Relaxed structures: Ia-3 AgSbF6(110) on F-43m InSb(110)

1 cell of AgSbF6(110) on 2 of InSb(110), with [1-1-1] along [1-1-2]; the film is strained by −3.7% and −3.7% in the plane and +3.7% along its normal. The learned potential PET-MAD placed the film on the substrate, for up to three pairs of terminations. DFT then relaxed up to 6 Å on each side of the interface, with the rest of the substrate held and the rest of the film rigid, and the same atoms of each slab alone.

The strained slab of Ia-3 AgSbF6(110) alone (12 Ag, 72 F and 12 Sb atoms), relaxed in r2SCAN+rVV10:
96
Lattice="4.6157 6.5275 0 -4.6157 6.5275 0 0 0 35.84" pbc="T T F"
F -0.483 11.573 7.095
F 0.123 5.714 7.474
F -2.407 4.812 7.812
F 2.583 6.741 8.469
F 2.174 4.022 8.594
F -0.48 3.359 8.747
Sb -0.945 5.224 8.918
Sb 3.63 5.203 8.877
Ag 1.801 8.803 9.133
F -1.452 7.037 9.187
F -4.135 6.348 9.275
F 0.045 10.207 9.385
Ag 1.292 2.008 9.567
F 0.479 5.5 10.144
F -2.006 4.666 10.422
F 3.162 5.366 10.717
F 3.435 8.191 10.883
F -1.711 9.064 11.251
F 0.828 8.224 11.45
F 0.364 3.419 12.031
F -3.732 7.347 12.223
Ag 1.441 5.467 12.444
F -1.048 6.677 12.354
Sb -0.598 1.917 12.67
Ag -2.838 5.202 12.706
Sb -0.597 8.504 12.67
F -0.107 10.31 12.941
F -2.083 3.015 13.078
F 3.05 6.932 13.257
F -2.041 8.767 13.86
F 0.495 7.872 14.097
F -0.027 2.183 14.45
F -0.009 4.971 14.371
F 0.492 12.31 14.72
F 2.563 4.882 14.971
F -1.626 6.664 15.535
F -2.041 4.045 15.754
F -0.101 9.921 15.884
Sb -0.595 5.201 16.168
Ag -2.911 8.456 16.171
Ag 1.706 8.467 16.172
Sb -0.601 11.728 16.165
F 3.511 7.006 16.448
F 0.852 6.355 16.582
F 0.443 3.741 16.797
F -3.769 5.52 17.36
F 2.92 4.62 17.609
F -1.174 8.205 17.883
F -1.181 5.434 17.965
F -1.693 2.522 18.245
F 0.845 1.624 18.482
F 0.418 9.937 19.045
F 0.866 7.326 19.278
F 3.517 6.649 19.408
Sb -0.598 1.929 19.686
Ag -2.904 5.198 19.683
Ag 1.699 5.194 19.674
Sb -0.598 8.464 19.681
F -0.103 3.738 19.969
F -2.064 9.6 20.082
F -1.61 6.989 20.315
F 2.574 8.767 20.89
F 0.495 1.344 21.128
F -0.009 11.499 21.401
F -0.026 8.71 21.48
F 0.492 5.783 21.751
F -2.052 4.882 22.001
F 2.989 6.664 22.566
F 2.545 4.058 22.77
F -0.109 3.335 22.906
Sb -0.598 5.147 23.183
Ag -2.854 8.433 23.152
Sb -0.606 11.718 23.181
Ag 1.469 8.203 23.395
F -1.054 6.976 23.509
F -3.758 6.318 23.635
F 0.378 10.226 23.825
F 0.838 5.419 24.396
F -1.708 4.585 24.612
F 3.428 5.441 24.971
F 3.171 8.252 25.139
F -2.002 8.986 25.435
F 0.489 8.153 25.699
Ag -3.306 5.112 26.313
F 0.051 3.436 26.455
F 0.502 0.77 26.588
Ag 1.77 4.875 26.702
F -1.439 6.609 26.663
Sb -0.932 8.426 26.936
Sb -0.975 1.91 26.981
F -0.474 10.297 27.116
F 2.176 9.615 27.254
F 2.612 6.884 27.406
F -2.392 8.831 28.054
F 0.151 7.925 28.376
F -0.478 2.085 28.77
